Relaxed structures: Pm-3m TmTl(110) on Fm-3m TaN(100)

3 cells of TmTl(110) on 6 of TaN(100), with [1-11] along [011]; the film is strained by +2.5% and −3.4% in the plane and +0.1% along its normal. The learned potential PET-MAD placed the film on the substrate, for up to three pairs of terminations. DFT then relaxed up to 6 Å on each side of the interface, with the rest of the substrate held and the rest of the film rigid, and the same atoms of each slab alone.

The interface (36 N, 36 Ta, 15 Tl and 15 Tm atoms), relaxed in r2SCAN+rVV10:
102
Lattice="6.2063 0 0 0 9.3095 0 0 0 38.4" pbc="T T F"
N 2.826 3.003 6.748
N 5.929 3.003 6.748
N 2.826 6.106 6.748
N 5.929 6.106 6.748
N 2.826 9.209 6.748
N 5.929 9.209 6.748
Ta 1.272 1.448 7.109
Ta 4.376 1.448 7.109
Ta 1.272 4.551 7.109
Ta 4.376 4.551 7.109
Ta 1.272 7.654 7.109
Ta 4.376 7.654 7.109
Ta 2.865 3.025 9.035
Ta 5.969 3.025 9.035
Ta 2.865 6.128 9.035
Ta 5.969 6.128 9.035
Ta 2.865 9.231 9.035
Ta 5.969 9.231 9.035
N 1.314 1.476 9.286
N 4.418 1.476 9.286
N 1.314 4.58 9.286
N 4.418 4.58 9.286
N 1.314 7.683 9.286
N 4.418 7.683 9.286
N 2.802 3.011 11.289
N 5.905 3.011 11.289
N 2.802 6.114 11.289
N 5.905 6.114 11.289
N 2.802 9.217 11.289
N 5.905 9.217 11.289
Ta 1.259 1.462 11.501
Ta 4.362 1.462 11.501
Ta 1.259 4.565 11.501
Ta 4.362 4.565 11.501
Ta 1.259 7.668 11.501
Ta 4.362 7.668 11.501
Ta 2.755 3.044 13.521
Ta 6.142 2.985 13.492
Ta 3.036 6.119 13.494
Ta 2.943 9.191 13.493
Ta 6.067 9.29 13.483
N 4.461 4.398 13.624
Ta 5.854 6.108 13.553
N 1.342 7.602 13.644
N 4.453 1.514 13.694
N 1.417 1.402 13.806
N 1.335 4.697 13.771
N 4.509 7.773 13.802
N 5.949 3.013 15.724
N 2.909 3.106 15.731
N 2.969 6.061 15.719
Ta 4.505 4.617 15.791
N 5.973 6.248 15.817
Ta 1.502 7.641 15.826
N 2.804 9.304 15.757
N 6.071 9.264 15.764
Ta 4.4 1.426 15.946
Ta 1.304 4.628 16.047
Ta 4.396 7.782 16.032
Ta 1.331 1.609 16.056
N 4.454 4.574 17.852
N 1.282 7.799 17.887
Ta 2.995 2.812 18.004
Ta 6.182 3.248 18.034
Ta 2.852 6.321 18.004
Ta 5.844 9.192 17.985
Ta 2.956 0.013 18.067
N 4.637 1.57 18.119
Ta 6.16 6.001 18.076
N 1.266 1.405 18.237
N 4.508 7.604 18.244
N 1.648 4.58 18.271
Tm 0.671 1.39 20.491
Tm 2.254 4.553 20.521
Tm 4.499 7.584 20.545
Tl 1.4 7.58 20.675
Tl 3.656 1.498 20.848
Tl 5.452 4.367 20.809
Tl 1.435 2.951 23.345
Tm 0.315 6.07 23.339
Tm 2.472 9.138 23.332
Tl 5.601 9.158 23.35
Tm 4.539 2.96 23.397
Tl 3.397 6.069 23.359
Tm 0.385 1.396 25.986
Tl 3.488 1.396 25.986
Tm 2.454 4.499 25.986
Tl 5.557 4.499 25.986
Tl 1.419 7.602 25.986
Tm 4.523 7.602 25.986
Tl 1.424 2.947 28.677
Tm 4.526 2.948 28.662
Tm 0.388 6.051 28.662
Tl 3.493 6.051 28.677
Tm 2.457 9.154 28.662
Tl 5.562 9.154 28.677
Tm 0.386 1.39 31.392
Tm 2.455 4.493 31.392
Tm 4.524 7.596 31.392
Tl 3.492 1.388 31.461
Tl 5.56 4.492 31.461
Tl 1.423 7.595 31.461

The strained slab of Pm-3m TmTl(110) alone (15 Tl and 15 Tm atoms), relaxed in r2SCAN+rVV10:
30
Lattice="6.2063 0 0 0 9.3095 0 0 0 24" pbc="T T F"
Tl 3.405 1.446 6.555
Tl 5.467 4.54 6.552
Tl 1.334 7.653 6.552
Tm 0.301 1.445 6.741
Tm 2.36 4.554 6.744
Tm 4.436 7.651 6.742
Tl 1.301 3.017 9.376
Tm 4.406 3.022 9.359
Tm 0.269 6.125 9.362
Tl 3.371 6.122 9.377
Tm 2.341 9.228 9.361
Tl 5.443 9.227 9.376
Tm 0.233 1.49 11.996
Tl 3.336 1.49 11.996
Tm 2.301 4.593 11.996
Tl 5.405 4.593 11.996
Tl 1.267 7.696 11.996
Tm 4.37 7.696 11.996
Tl 1.272 3.041 14.688
Tm 4.373 3.042 14.673
Tm 0.236 6.145 14.673
Tl 3.341 6.145 14.688
Tm 2.304 9.248 14.673
Tl 5.409 9.248 14.688
Tm 0.234 1.484 17.402
Tm 2.303 4.587 17.402
Tm 4.372 7.69 17.402
Tl 3.339 1.482 17.472
Tl 5.408 4.585 17.472
Tl 1.27 7.689 17.472
